Relaxed surfaces of Rh (Fm-3m)

Miller indices refer to the conventional cell with roughly a = 3.8 Å. A slab's termination, or an adsorbate's site, needn't be the most stable one. Unless it was free, the lattice is the bulk crystal's, which may come from another functional.

A (311) slab (Rh14), relaxed in r2SCAN:
14
Lattice="2.687 0 0 -1.3435 4.4558 0 0 0 29.2345" pbc="T T F"
Rh 1.343 4.426 7.324
Rh 0 2.416 8.282
Rh 1.343 0.422 9.487
Rh 1.343 2.835 10.62
Rh 0 0.807 11.747
Rh 0 3.237 12.887
Rh 1.343 1.215 14.058
Rh 1.343 3.646 15.177
Rh 0 1.624 16.348
Rh 0 4.054 17.488
Rh 1.343 2.026 18.615
Rh 1.343 4.439 19.747
Rh 0 2.444 20.953
Rh 1.343 0.435 21.911

A (221) slab (Rh25), relaxed in r2SCAN:
25
Lattice="2.687 0 0 0 8.0609 0 0 0 29.5398" pbc="T T F"
Rh 0 0.068 7.296
Rh 1.343 2.246 7.871
Rh 0 4.444 8.479
Rh 1.343 6.686 9.026
Rh 0 0.885 9.727
Rh 1.343 3.154 10.363
Rh 0 5.394 10.957
Rh 1.343 7.616 11.605
Rh 0 1.8 12.214
Rh 1.343 4.03 12.884
Rh 0 6.262 13.497
Rh 1.343 0.445 14.125
Rh 0 2.687 14.77
Rh 1.343 4.929 15.415
Rh 0 7.173 16.043
Rh 1.343 1.344 16.655
Rh 0 3.574 17.325
Rh 1.343 5.818 17.935
Rh 0 8.041 18.583
Rh 1.343 2.22 19.177
Rh 0 4.488 19.812
Rh 1.343 6.749 20.514
Rh 0 0.93 21.061
Rh 1.343 3.128 21.669
Rh 0 5.306 22.244

A (211) slab (Rh20), relaxed in r2SCAN:
20
Lattice="2.687 0 0 0 6.5817 0 0 0 29.0776" pbc="T T F"
Rh 0 6.534 7.307
Rh 1.343 4.385 8.02
Rh 0 2.214 8.674
Rh 1.343 0.01 9.522
Rh 0 4.367 10.307
Rh 1.343 2.187 11.034
Rh 0 0.01 11.818
Rh 1.343 4.396 12.592
Rh 0 2.195 13.369
Rh 1.343 0.002 14.162
Rh 0 4.386 14.916
Rh 1.343 2.193 15.708
Rh 0 6.574 16.486
Rh 1.343 4.377 17.26
Rh 0 2.201 18.043
Rh 1.343 0.021 18.77
Rh 0 4.378 19.555
Rh 1.343 2.174 20.403
Rh 0 0.002 21.058
Rh 1.343 4.436 21.771

A (221) slab (Rh50), relaxed in r2SCAN:
50
Lattice="2.687 0 0 0 16.1219 0 0 0 30.1732" pbc="T T F"
Rh 0 0.076 7.303
Rh 1.343 2.258 7.88
Rh 1.343 10.353 7.925
Rh 0 4.456 8.495
Rh 0 12.532 8.487
Rh 1.343 14.735 9.029
Rh 1.343 6.695 9.111
Rh 0 0.892 9.729
Rh 0 8.914 9.659
Rh 1.343 3.15 10.374
Rh 1.343 11.189 10.352
Rh 0 5.382 10.981
Rh 0 13.466 10.974
Rh 1.343 7.625 11.597
Rh 1.343 15.684 11.602
Rh 0 1.798 12.226
Rh 0 9.858 12.229
Rh 1.343 4.041 12.88
Rh 1.343 12.088 12.854
Rh 0 6.266 13.513
Rh 0 14.325 13.502
Rh 1.343 0.449 14.133
Rh 1.343 8.495 14.122
Rh 0 2.686 14.776
Rh 0 10.744 14.754
Rh 1.343 4.93 15.419
Rh 1.343 12.988 15.398
Rh 0 15.225 16.04
Rh 0 7.179 16.051
Rh 1.343 1.349 16.671
Rh 1.343 9.408 16.66
Rh 0 3.586 17.319
Rh 0 11.633 17.293
Rh 1.343 5.816 17.944
Rh 1.343 13.876 17.947
Rh 0 8.049 18.576
Rh 0 16.112 18.571
Rh 1.343 2.208 19.199
Rh 1.343 10.292 19.192
Rh 0 4.486 19.821
Rh 0 12.524 19.799
Rh 1.343 14.782 20.444
Rh 1.343 6.76 20.515
Rh 0 0.939 21.144
Rh 0 8.979 21.062
Rh 1.343 3.142 21.686
Rh 1.343 11.218 21.678
Rh 0 5.321 22.248
Rh 0 13.416 22.293
Rh 1.343 15.598 22.87
